Relaxed point defects in GeNb2Te4 (P21/c)

Each is one defect in a periodic cell, named by the atoms that it adds and removes. Nearby atoms may have rearranged, and its site needn't be the most stable one. Unless it was free, the lattice is the bulk crystal's, which may come from another functional.

One interstitial Te atom (Ge8Nb16Te33, charge +2), relaxed in r2SCAN+rVV10:
57
Lattice="5.624 -7.942 6.261 5.624 7.942 6.261 -3.8132 0 12.407" pbc="T T T"
Te 1.137 0.535 2.436
Te 0.418 -1.01 5.02
Ge 5.589 0.024 6.236
Nb 5.529 -5.227 6.987
Te 3.447 -3.066 7.027
Nb 5.42 2.684 6.959
Te 3.341 4.839 7.017
Te 3.231 0.89 7.466
Te 7.12 -2.62 7.995
Te 6.993 4.85 8.163
Te -0.659 0.915 8.509
Te 6.878 0.928 8.616
Nb 4.837 -1.252 8.748
Nb 4.758 6.558 8.727
Ge 4.687 -4.001 9.378
Ge 4.599 3.923 9.367
Nb 4.434 -6.725 10.036
Nb 4.418 1.261 10.013
Te 2.409 -0.928 10.125
Te 2.317 -4.88 10.516
Te 2.255 3.047 10.577
Te -1.469 -0.897 11.201
Te 6.078 -0.916 11.278
Te 5.936 -4.917 11.677
Te 5.9 3.05 11.676
Nb 3.911 -2.702 11.776
Nb 3.884 5.227 11.806
Ge 3.744 -0.012 12.446
Ge 11.206 -0.029 12.498
Nb 3.498 -5.245 13.079
Nb 3.482 2.699 13.114
Te 1.458 -3.032 13.159
Te 1.502 4.941 13.209
Te 1.359 0.889 13.621
Te 8.911 0.931 13.744
Te 5.092 -3.06 14.329
Te -1.065 2.871 14.259
Te 5.12 4.883 14.342
Te 4.98 0.932 14.773
Nb 2.943 -1.253 14.869
Nb 2.959 6.683 14.908
Ge 2.646 -3.944 15.436
Ge 2.792 3.989 15.562
Nb 2.545 -6.654 16.19
Nb 2.545 1.289 16.196
Te 0.513 -0.883 16.314
Te 7.996 -0.937 16.412
Te 0.404 -4.894 16.842
Te 0.445 3.079 16.886
Te 4.151 -0.864 17.383
Te 4.052 -4.751 17.658
Nb 2.005 -2.669 17.939
Te 4.027 3.048 17.906
Nb 2 5.233 18.031
Ge 9.296 -0.012 18.72
Te 6.944 0.915 19.923
Te 6.156 -0.913 22.606

One interstitial Te atom (Ge8Nb16Te33, charge -2), relaxed in r2SCAN+rVV10:
57
Lattice="5.624 -7.942 6.261 5.624 7.942 6.261 -3.8132 0 12.407" pbc="T T T"
Te 1.253 0.95 2.351
Te 0.55 -0.927 4.999
Ge 5.52 -0.01 6.224
Ge -1.775 0.001 6.258
Nb 5.347 -5.272 6.9
Nb 5.377 2.712 6.901
Te 3.272 -3.089 6.962
Te 3.425 4.918 7.008
Te 3.171 0.961 7.412
Te 6.865 -3.098 8.201
Te 7.06 4.841 8.178
Te -0.535 0.979 8.588
Nb 4.727 -1.274 8.662
Te 6.708 0.983 8.654
Nb 4.898 6.644 8.755
Ge 4.502 -4.007 9.291
Ge 4.648 3.959 9.369
Nb 4.469 -6.698 10.05
Nb 4.317 1.278 10.003
Te 2.337 -0.911 10.119
Te 2.285 -4.936 10.603
Te 2.274 3.14 10.619
Te 6.006 -0.923 11.167
Te -1.347 -0.904 11.29
Te 5.961 -4.795 11.609
Te 5.957 2.986 11.639
Nb 3.863 -2.692 11.777
Nb 4.03 5.234 11.853
Ge 3.656 -0.001 12.412
Ge -3.72 -0.008 12.461
Nb 3.615 -5.196 13.126
Nb 3.602 2.668 13.138
Te 1.44 -3.119 13.198
Te 1.697 4.817 13.319
Te 1.329 0.993 13.642
Te 8.873 0.842 13.771
Te 5.117 -2.994 14.3
Te 5.277 4.833 14.382
Nb 2.851 -1.27 14.78
Te 4.982 0.85 14.785
Nb 3.139 6.676 14.965
Ge 2.768 -3.959 15.554
Ge 2.916 3.954 15.617
Nb 2.529 1.254 16.192
Nb 2.661 -6.644 16.263
Te 0.465 -0.911 16.267
Te 8.118 -0.93 16.487
Te 0.433 3.135 16.736
Te 0.391 -4.936 16.761
Te 4.079 -0.991 17.245
Te 4.04 2.953 17.948
Te 4.028 -4.807 17.954
Nb 1.912 -2.717 17.972
Nb 2.079 5.245 18.051
Te 5.044 -1.105 20.009
Te 7.15 1.051 19.98
Te 6.272 -0.851 22.673

One interstitial Te atom (Ge8Nb16Te33, charge +1, atomic moments summing to 0.8 μB), loosely relaxed in r2SCAN+rVV10:
57
Lattice="5.624 -7.942 6.261 5.624 7.942 6.261 -3.8132 0 12.407" pbc="T T T"
Te 1.141 0.554 2.376
Te 0.428 -0.986 5.015
Ge 5.571 0.023 6.23
Nb 5.51 -5.253 6.961
Te 3.439 -3.075 7.03
Nb 5.427 2.678 6.966
Te 3.341 4.837 7.026
Te 3.224 0.896 7.479
Te 7.144 -2.547 7.991
Te 6.991 4.853 8.16
Te -0.659 0.911 8.519
Te 6.875 0.924 8.622
Nb 4.829 -1.253 8.746
Nb 4.761 6.563 8.735
Ge 4.724 -3.994 9.357
Ge 4.603 3.923 9.37
Nb 4.451 -6.729 10.028
Nb 4.422 1.263 10.026
Te 2.404 -0.93 10.137
Te 2.341 -4.88 10.507
Te 2.257 3.052 10.574
Te -1.473 -0.904 11.194
Te 6.075 -0.916 11.278
Te 5.946 -4.926 11.674
Te 5.907 3.047 11.683
Nb 3.917 -2.708 11.778
Nb 3.9 5.234 11.809
Ge 3.732 -0.017 12.451
Ge 11.188 -0.031 12.486
Nb 3.503 -5.251 13.079
Nb 3.485 2.696 13.108
Te 1.466 -3.047 13.164
Te 1.508 4.942 13.195
Te 1.353 0.882 13.616
Te 8.889 0.911 13.742
Te 5.096 -3.065 14.327
Te -1.021 2.942 14.307
Te 5.115 4.88 14.35
Te 4.976 0.926 14.77
Nb 2.942 -1.261 14.872
Nb 2.948 6.678 14.907
Ge 2.658 -3.954 15.451
Ge 2.777 3.984 15.56
Nb 2.536 -6.662 16.19
Nb 2.54 1.287 16.187
Te 0.505 -0.883 16.306
Te 8.005 -0.933 16.421
Te 0.392 -4.895 16.828
Te 0.438 3.059 16.912
Te 4.146 -0.862 17.383
Te 4.036 -4.768 17.695
Te 4.021 3.048 17.901
Nb 1.996 -2.661 17.95
Nb 1.991 5.236 18.027
Ge 9.308 -0.016 18.724
Te 6.945 0.913 19.914
Te 6.135 -0.92 22.59

One interstitial Te atom (Ge8Nb16Te33, charge -1, atomic moments summing to 0.8 μB), relaxed in r2SCAN+rVV10:
57
Lattice="5.624 -7.942 6.261 5.624 7.942 6.261 -3.8132 0 12.407" pbc="T T T"
Te 1.267 0.949 2.359
Te 0.536 -0.923 5.003
Ge 5.537 -0.002 6.23
Ge -1.786 -0.004 6.252
Nb 5.372 -5.264 6.907
Nb 5.388 2.713 6.901
Te 3.3 -3.085 6.979
Te 3.429 4.914 7.014
Te 3.187 0.955 7.412
Te 6.874 -3.11 8.221
Te 7.061 4.848 8.179
Te -0.551 0.982 8.582
Nb 4.747 -1.267 8.665
Te 6.719 0.998 8.667
Nb 4.904 6.652 8.742
Ge 4.499 -3.999 9.315
Ge 4.649 3.961 9.367
Nb 4.469 -6.695 10.044
Nb 4.321 1.281 10.008
Te 2.346 -0.914 10.107
Te 2.272 -4.951 10.59
Te 2.271 3.128 10.613
Te 5.998 -0.924 11.182
Te -1.345 -0.91 11.279
Te 5.95 -4.809 11.618
Te 5.956 2.994 11.642
Nb 3.852 -2.696 11.774
Nb 4.015 5.23 11.846
Ge 3.645 -0.003 12.41
Ge -3.705 -0.008 12.469
Nb 3.592 -5.207 13.112
Nb 3.598 2.669 13.132
Te 1.43 -3.121 13.194
Te 1.689 4.808 13.313
Te 1.322 0.989 13.644
Te 8.889 0.848 13.755
Te 5.104 -2.998 14.296
Te 5.26 4.848 14.375
Nb 2.845 -1.275 14.777
Te 4.977 0.847 14.767
Nb 3.124 6.68 14.962
Ge 2.76 -3.959 15.549
Ge 2.905 3.954 15.614
Nb 2.529 1.255 16.189
Nb 2.656 -6.651 16.281
Te 0.473 -0.91 16.284
Te 8.118 -0.929 16.471
Te 0.432 3.129 16.74
Te 0.407 -4.931 16.771
Te 4.102 -0.973 17.226
Te 4.033 -4.804 17.94
Te 4.042 2.959 17.937
Nb 1.931 -2.708 17.982
Nb 2.084 5.239 18.049
Te 5.035 -1.083 19.99
Te 7.127 1.027 20.008
Te 6.269 -0.859 22.693

Ge in place of one Nb atom (Ge9Nb15Te32, charge -1), loosely relaxed in r2SCAN+rVV10:
56
Lattice="5.624 -7.942 6.261 5.624 7.942 6.261 -3.8132 0 12.407" pbc="T T T"
Te 1.457 0.861 2.163
Te 0.499 -1.004 5.112
Ge -1.897 -0.001 6.192
Ge 5.598 -7.908 6.271
Ge 5.612 0.035 6.253
Nb 5.412 -5.208 6.911
Te 3.379 -3.008 7.001
Nb 5.41 2.75 6.958
Te 3.418 4.975 7.102
Te 3.243 0.972 7.486
Te 7.051 -3.008 8.116
Te 6.984 4.984 8.181
Nb 4.886 -1.212 8.646
Te -0.645 0.881 8.611
Te 6.896 0.954 8.602
Nb 4.831 6.854 8.847
Ge 4.675 -3.872 9.29
Ge 4.663 4.03 9.402
Ge 4.585 -6.433 9.677
Nb 4.464 1.256 10.043
Te 2.463 -0.942 10.126
Te 2.333 -4.993 10.585
Te 2.311 3.025 10.609
Te 6.08 -0.967 11.219
Te -1.456 -0.94 11.21
Te 5.918 -4.973 11.68
Te 5.938 3.028 11.711
Nb 3.928 -2.798 11.772
Nb 3.928 5.233 11.823
Ge 3.735 -0.042 12.458
Nb 3.53 2.683 13.137
Nb 3.502 -5.316 13.18
Te 1.508 -3.1 13.196
Te 1.495 4.861 13.268
Te 8.8 0.871 13.485
Te 1.376 0.902 13.671
Te 5.144 -3.098 14.318
Te 5.132 4.864 14.389
Te 4.985 0.895 14.811
Nb 2.978 -1.282 14.89
Nb 2.961 6.659 14.935
Ge 2.764 -3.991 15.548
Ge 2.755 3.966 15.589
Nb 2.542 -6.689 16.248
Nb 2.548 1.265 16.236
Te 0.54 -0.912 16.316
Te 7.979 -1.012 16.483
Te 0.387 -4.882 16.77
Te 0.378 3.07 16.819
Te 4.159 -0.919 17.451
Te 4.021 -4.876 17.886
Te 4.016 3.063 17.928
Nb 1.996 -2.7 17.986
Nb 1.998 5.265 18.027
Te 6.948 0.875 19.99
Te 6.151 -0.939 22.597

Nb in place of one Ge atom (Ge7Nb17Te32, charge +1), relaxed in r2SCAN+rVV10:
56
Lattice="5.624 -7.942 6.261 5.624 7.942 6.261 -3.8132 0 12.407" pbc="T T T"
Te 1.299 0.905 2.368
Te 0.465 -0.901 5.07
Ge 5.623 -0.002 6.262
Nb 5.427 2.766 6.905
Te 3.483 5.021 6.95
Te 3.391 -3.017 7.048
Nb 5.346 -5.199 7.158
Te 3.272 0.962 7.457
Te 7.015 5.011 8.037
Te 7.04 -3.02 8.161
Te -0.573 0.882 8.462
Te 6.887 0.961 8.58
Nb 4.877 -1.232 8.707
Nb 4.838 6.754 8.825
Ge 4.667 4.009 9.341
Ge 4.649 -3.917 9.434
Nb 4.46 1.293 10.01
Nb 4.446 -6.663 10.074
Te 2.456 -0.898 10.135
Te 2.283 -4.887 10.608
Te 2.292 3.05 10.57
Te -1.405 -0.905 11.181
Te 6.08 -0.894 11.254
Te 5.951 -4.894 11.717
Te 5.937 3.058 11.673
Nb 3.92 -2.703 11.821
Nb 3.914 5.234 11.792
Ge 3.717 -0.002 12.466
Ge 3.717 7.94 12.46
Nb 3.521 -5.24 13.136
Nb 3.513 2.7 13.112
Te 1.481 4.887 13.21
Te 1.496 -3.063 13.259
Te 1.353 0.891 13.679
Te 8.837 0.904 13.744
Te 5.152 4.883 14.322
Te 5.141 -3.057 14.362
Te 4.977 0.896 14.798
Nb 2.988 6.656 14.847
Nb 2.974 -1.296 14.921
Ge 2.781 3.92 15.503
Ge 2.767 -4.013 15.59
Nb 2.602 -6.761 16.081
Nb 2.556 1.231 16.225
Te 0.547 -0.966 16.35
Te 8.016 -0.894 16.454
Te 0.397 3.023 16.771
Te 0.423 -5.028 16.901
Te 4.161 -0.967 17.473
Nb 2.082 5.211 17.79
Te 4.038 3.02 17.883
Te 3.943 -5.039 17.984
Nb 2.005 -2.771 18.028
Nb 1.814 -7.913 18.656
Te 6.967 0.892 19.844
Te 6.138 -0.906 22.56

Nb in place of one Ge atom (Ge7Nb17Te32, charge -1), relaxed in r2SCAN+rVV10:
56
Lattice="5.624 -7.942 6.261 5.624 7.942 6.261 -3.8132 0 12.407" pbc="T T T"
Te 1.223 0.896 2.302
Te 0.485 -0.843 5.187
Ge 5.609 0.003 6.245
Nb 5.527 7.339 6.526
Nb 5.436 2.746 6.85
Te 3.55 5.115 6.925
Nb 5.39 -5.244 6.971
Te 3.385 -3.039 7.051
Te 3.263 0.982 7.452
Te 6.951 5.107 7.969
Te 7.019 -3.038 8.157
Te -0.642 0.933 8.552
Te 6.881 0.964 8.567
Nb 4.866 -1.237 8.688
Nb 4.761 6.732 9.06
Ge 4.663 4.012 9.335
Ge 4.663 -3.953 9.369
Nb 4.452 1.299 10.005
Nb 4.432 -6.628 10.115
Te 2.443 -0.9 10.114
Te 2.269 -4.867 10.601
Te 2.292 3.07 10.551
Te -1.49 -0.866 11.215
Te 6.073 -0.9 11.228
Te 5.952 -4.863 11.725
Te 5.943 3.066 11.656
Nb 3.911 -2.699 11.802
Nb 3.906 5.262 11.818
Ge 3.712 -0.002 12.439
Ge 3.7 -7.921 12.515
Nb 3.509 -5.221 13.137
Nb 3.523 2.697 13.077
Te 1.482 -3.049 13.239
Te 1.484 4.898 13.225
Te 1.351 0.891 13.648
Te 8.912 0.895 13.735
Te 5.13 -3.039 14.349
Te 5.147 4.893 14.331
Te 4.979 0.884 14.766
Nb 2.961 -1.292 14.9
Nb 2.977 6.675 14.887
Ge 2.82 3.872 15.404
Ge 2.743 -3.999 15.587
Nb 2.548 -6.704 16.221
Nb 2.548 1.218 16.21
Te 0.524 -0.953 16.334
Te 7.934 -0.83 16.541
Te 0.343 2.95 16.724
Te 0.377 -4.915 16.818
Te 4.15 -0.959 17.466
Nb 2.12 5.034 17.627
Te 3.992 -4.916 17.931
Te 4.092 2.945 17.876
Nb 1.99 -2.728 18.019
Te 6.965 0.926 19.948
Te 6.171 -0.875 22.627

Nb in place of one Te atom (Ge8Nb17Te31, charge +1), relaxed in r2SCAN+rVV10:
56
Lattice="5.624 -7.942 6.261 5.624 7.942 6.261 -3.8132 0 12.407" pbc="T T T"
Te 1.214 0.923 2.271
Te 0.416 -0.935 4.953
Nb 5.359 -5.23 6.867
Nb 5.448 2.681 6.914
Te 3.363 -3.029 6.967
Te 3.391 4.843 6.988
Te 3.266 0.896 7.439
Te 6.986 -3.079 8.105
Te 7.003 4.896 8.171
Te -0.659 0.911 8.505
Te 6.873 0.887 8.611
Nb 4.845 -1.281 8.692
Nb 4.835 6.648 8.672
Ge 4.61 -3.975 9.324
Ge 4.617 3.936 9.35
Nb 4.415 -6.691 9.982
Nb 4.429 1.235 10.023
Te 2.398 -0.91 10.132
Te 2.26 -4.908 10.555
Te 2.277 2.98 10.653
Te -1.454 -0.878 11.206
Te 5.983 -0.903 11.264
Te 5.899 -4.895 11.625
Te 5.955 3.024 11.63
Nb 3.879 -2.702 11.787
Nb 3.888 5.192 11.811
Ge 11.181 0 12.48
Ge 3.36 0.061 12.605
Nb 3.491 -5.261 13.085
Te 1.505 -3.055 13.231
Nb 3.597 2.635 13.179
Te 1.493 4.755 13.302
Te 8.837 0.892 13.693
Te 5.151 -3.11 14.29
Nb 1.292 1.461 14.277
Te 5.192 4.903 14.31
Te 5.113 0.844 14.769
Nb 3.057 -1.277 14.886
Nb 2.976 6.649 14.901
Ge 2.762 -3.976 15.531
Ge 2.943 3.977 15.618
Te 0.623 -0.733 16.061
Nb 2.524 -6.686 16.193
Te 8.045 -0.967 16.385
Nb 2.785 1.268 16.367
Te 0.358 -4.879 16.728
Te 0.474 3.017 16.738
Te 4.227 -1.034 17.467
Te 3.983 -4.909 17.88
Nb 1.971 -2.703 17.937
Te 4.126 3.146 18.001
Nb 2.032 5.24 18.003
Ge 1.85 -0.021 18.681
Ge 9.313 -0.028 18.7
Te 6.954 0.879 19.908
Te 6.156 -0.965 22.557

Nb in place of one Te atom (Ge8Nb17Te31, charge -1), relaxed in r2SCAN+rVV10:
56
Lattice="5.624 -7.942 6.261 5.624 7.942 6.261 -3.8132 0 12.407" pbc="T T T"
Te 1.273 0.933 2.28
Te 0.444 -0.942 4.966
Nb 5.395 -5.224 6.882
Nb 5.409 2.69 6.927
Te 3.373 -3.043 6.973
Te 3.399 4.88 6.991
Te 3.226 0.928 7.45
Te 7 -3.043 8.101
Te 7.01 4.861 8.194
Te -0.623 0.929 8.519
Te 6.853 0.905 8.622
Nb 4.841 -1.268 8.675
Nb 4.864 6.657 8.69
Ge 4.638 -3.967 9.33
Ge 4.614 3.94 9.375
Nb 4.457 -6.688 9.999
Nb 4.415 1.228 10.031
Te 2.39 -0.943 10.102
Te 2.284 -4.92 10.56
Te 2.24 2.974 10.702
Te -1.405 -0.866 11.246
Te 6.005 -0.926 11.224
Te 5.925 -4.885 11.649
Te 5.902 3.038 11.674
Nb 3.894 -2.706 11.773
Nb 3.881 5.208 11.835
Ge 3.381 0.048 12.5
Ge 3.728 7.92 12.457
Nb 3.513 -5.253 13.094
Te 1.498 -3.056 13.22
Nb 3.483 2.625 13.237
Te 1.507 4.875 13.307
Te 8.878 0.897 13.706
Nb 1.267 0.95 13.993
Te 5.142 -3.094 14.302
Te 5.19 4.904 14.337
Te 5.061 0.837 14.727
Nb 3.008 -1.265 14.867
Nb 3.017 6.673 14.92
Ge 2.77 -3.969 15.538
Ge 2.911 3.967 15.609
Nb 2.566 -6.671 16.214
Te 0.551 -0.813 16.154
Nb 2.657 1.312 16.212
Te 8.065 -0.937 16.393
Te 0.38 -4.893 16.75
Te 0.443 3.076 16.735
Te 4.174 -0.939 17.453
Te 4.016 -4.875 17.893
Nb 1.978 -2.684 17.941
Te 4.088 3.099 17.978
Nb 2.049 5.236 18.028
Ge 1.804 0.02 18.642
Te 6.985 0.887 19.928
Te 6.194 -0.928 22.59
Ge 7.424 -0.005 24.907

Te in place of one Nb atom (Ge8Nb15Te33, charge +1), loosely relaxed in r2SCAN+rVV10:
56
Lattice="5.624 -7.942 6.261 5.624 7.942 6.261 -3.8132 0 12.407" pbc="T T T"
Te 1.521 0.783 2.144
Te 0.491 -1.032 5.077
Nb 5.414 -5.259 6.911
Nb 5.417 2.725 6.931
Te 3.394 -3.036 7.029
Te 3.415 4.906 7.061
Te 3.242 0.982 7.478
Te 7.042 -3.041 8.139
Te 6.998 4.915 8.148
Nb 4.904 -1.153 8.629
Te -0.65 0.87 8.605
Te 6.911 0.98 8.597
Nb 4.841 6.723 8.796
Ge 4.669 -3.643 9.347
Ge 4.657 4 9.391
Te 4.604 -6.372 9.59
Nb 4.463 1.282 10.045
Te 2.469 -0.906 10.126
Te 2.297 3.027 10.609
Te 2.269 -4.864 10.651
Te -1.463 -0.959 11.203
Te 6.087 -0.924 11.221
Te 5.931 3.041 11.718
Te 5.933 -4.859 11.778
Nb 3.925 -2.742 11.824
Nb 3.92 5.237 11.807
Ge 3.723 -7.919 12.467
Ge 3.736 -0.013 12.472
Ge 11.222 -0.014 12.51
Nb 3.52 2.69 13.134
Nb 3.497 -5.287 13.212
Te 1.497 -3.094 13.229
Te 1.483 4.869 13.26
Te 8.751 0.805 13.426
Te 1.371 0.893 13.675
Te 5.159 -3.09 14.363
Te 5.12 4.872 14.383
Te 4.984 0.905 14.814
Nb 2.981 -1.281 14.907
Nb 2.953 6.644 14.929
Ge 2.769 -3.989 15.579
Ge 2.744 3.954 15.577
Nb 2.541 -6.7 16.241
Nb 2.547 1.254 16.234
Te 0.548 -0.939 16.331
Te 7.994 -1.038 16.453
Te 0.392 -4.894 16.782
Te 0.373 3.044 16.792
Te 4.166 -0.929 17.465
Te 4.023 -4.903 17.901
Te 4.024 3.053 17.9
Nb 2.003 -2.723 18.01
Nb 1.995 5.235 18.007
Ge 1.813 0.032 18.652
Te 6.953 0.878 19.985
Te 6.145 -0.952 22.591

Te in place of one Nb atom (Ge8Nb15Te33, charge -1), relaxed in r2SCAN+rVV10:
56
Lattice="5.624 -7.942 6.261 5.624 7.942 6.261 -3.8132 0 12.407" pbc="T T T"
Te 1.534 0.768 2.121
Te 0.48 -1.042 5.063
Ge 5.609 0.019 6.293
Nb 5.397 -5.254 6.947
Nb 5.41 2.706 6.94
Te 3.398 4.871 7.04
Te 3.376 -3.042 7.063
Te 3.223 0.956 7.492
Te 7.025 4.879 8.142
Te 7.018 -3.043 8.177
Te -0.654 0.918 8.585
Te 6.9 0.951 8.624
Nb 4.873 -1.199 8.678
Nb 4.872 6.651 8.703
Ge 4.645 -3.761 9.391
Ge 4.655 3.972 9.384
Te 4.583 -6.633 9.578
Nb 4.454 1.282 10.043
Te 2.44 -0.896 10.159
Te 2.293 3.028 10.62
Te 2.286 -4.783 10.655
Te -1.46 -0.952 11.184
Te 6.074 -0.92 11.252
Te 5.891 -4.782 11.745
Te 5.925 3.043 11.719
Nb 3.914 5.23 11.812
Nb 3.897 -2.656 11.876
Ge 3.718 -7.9 12.448
Ge 3.727 0.014 12.497
Nb 3.487 -5.22 13.199
Nb 3.517 2.696 13.151
Te 1.469 -3.024 13.267
Te 1.484 4.879 13.263
Te 8.74 0.791 13.396
Te 1.365 0.913 13.704
Te 5.135 -3.037 14.401
Te 5.128 4.883 14.379
Te 4.981 0.916 14.84
Nb 2.963 6.678 14.905
Nb 2.966 -1.264 14.953
Ge 2.749 -3.977 15.584
Ge 2.758 3.969 15.575
Nb 2.532 -6.686 16.239
Nb 2.544 1.261 16.261
Te 8.001 -1.054 16.438
Te 0.537 -0.922 16.374
Te 0.386 -4.875 16.809
Te 0.376 3.039 16.794
Te 4.15 -0.922 17.504
Te 3.994 -4.883 17.914
Te 4.029 3.044 17.909
Nb 1.999 5.22 18.006
Nb 1.982 -2.711 18.056
Te 6.95 0.915 19.97
Te 6.154 -0.956 22.574
Ge 7.417 -0.016 24.892

One interstitial Ge atom (Ge17Nb32Te64, charge +2), relaxed in r2SCAN+rVV10:
113
Lattice="-3.7174 -7.942 -12.4645 -3.7174 7.942 -12.4645 11.3438 0 -12.3494" pbc="T T T"
Te 4.376 -0.913 -32.283
Ge 2.005 -0.001 -31.073
Te -0.367 0.913 -29.859
Te 3.432 -3.052 -29.185
Te 3.277 0.927 -28.753
Nb 1.271 -1.266 -28.629
Nb 0.852 1.274 -27.314
Te -1.153 -0.919 -27.191
Te 6.346 -0.926 -27.161
Te 6.202 -4.881 -26.72
Te 6.208 3.058 -26.708
Te 2.488 -0.902 -26.083
Te 2.323 3.055 -25.639
Nb 0.336 -2.692 -25.529
Ge 0.115 0.001 -24.87
Ge 7.545 0 -24.833
Ge 7.619 7.936 -24.807
Nb 7.388 -5.252 -24.168
Nb -0.097 2.686 -24.205
Nb 7.415 2.701 -24.161
Te 5.381 -3.052 -24.053
Te -2.097 -3.045 -24.096
Te 5.407 4.887 -24.039
Te -2.259 0.911 -23.659
Te 5.243 -7.043 -23.603
Te 5.24 0.914 -23.596
Te 1.54 -3.043 -22.972
Te 1.518 4.894 -22.98
Te -6.186 0.921 -22.6
Te 1.379 0.926 -22.534
Nb -0.631 -1.259 -22.422
Nb 6.853 -1.281 -22.358
Nb 6.878 6.666 -22.364
Ge -0.827 -3.95 -21.757
Ge 6.562 -3.989 -21.692
Ge -0.826 3.976 -21.74
Ge 6.675 3.968 -21.709
Nb -1.058 1.28 -21.111
Nb 6.448 -6.682 -21.05
Te -3.07 -0.914 -20.999
Nb 6.45 1.253 -21.039
Te 4.433 -0.92 -20.927
Te 4.448 7.012 -20.934
Te -3.223 3.073 -20.563
Te 4.269 -4.899 -20.491
Te 4.305 3.052 -20.5
Te 0.567 -0.898 -19.869
Te 8.074 -0.925 -19.809
Te 0.438 -4.869 -19.419
Te 7.919 -4.885 -19.389
Te 7.94 3.039 -19.384
Te 0.422 3.058 -19.432
Nb -1.589 -2.687 -19.318
Nb 5.911 -2.698 -19.255
Nb -1.593 5.244 -19.318
Nb 5.936 5.241 -19.269
Ge -1.814 0.013 -18.68
Ge 5.708 -0.002 -18.597
Nb -1.999 -5.224 -17.992
Nb -2.024 2.711 -18.01
Nb 5.516 2.701 -17.951
Nb 5.502 -5.239 -17.942
Te -4.038 -3.05 -17.908
Te -4.028 4.902 -17.883
Te 3.487 -3.048 -17.813
Te 3.51 4.893 -17.831
Te -4.187 0.922 -17.466
Te 3.351 0.925 -17.39
Te -0.393 -3.036 -16.768
Te -0.393 4.88 -16.76
Te 7.13 -3.053 -16.709
Te -0.549 0.934 -16.352
Te -0.515 -6.999 -16.297
Nb -2.569 -1.269 -16.263
Te 6.996 0.916 -16.288
Nb 4.971 -1.264 -16.156
Nb -2.547 6.671 -16.203
Ge -2.767 -3.965 -15.566
Ge -2.765 3.976 -15.561
Ge 4.77 -3.97 -15.502
Ge 4.79 3.98 -15.511
Nb -2.974 -6.669 -14.901
Nb -2.98 1.283 -14.916
Nb 4.574 1.284 -14.846
Te 2.553 -0.896 -14.717
Te 10.079 -0.914 -14.675
Te 2.407 -4.893 -14.296
Te 2.422 3.074 -14.303
Te -1.375 -0.898 -13.725
Te -1.349 7.033 -13.654
Te 6.199 -0.917 -13.612
Te -1.506 -4.891 -13.227
Te -1.497 3.052 -13.242
Te 6.067 3.06 -13.187
Nb -3.525 -2.707 -13.127
Nb 4.029 -2.692 -13.068
Nb -3.507 5.242 -13.119
Ge 3.879 0.011 -12.408
Nb 3.644 2.733 -11.754
Te 1.619 -3.046 -11.639
Te 1.493 0.999 -11.161
Ge -0.413 -1.099 -11.022
Te -2.302 4.879 -10.567
Te -2.37 -3.117 -10.512
Te -2.455 0.947 -10.132
Te 5.108 0.932 -10.061
Nb 3.094 -1.246 -9.949
Nb 2.692 1.285 -8.612
Te 0.667 -0.852 -8.421
Te 0.525 3.065 -8.08
Te 4.31 -0.923 -7.405
Ge 2.014 0.026 -6.108
Te -0.431 0.911 -4.995
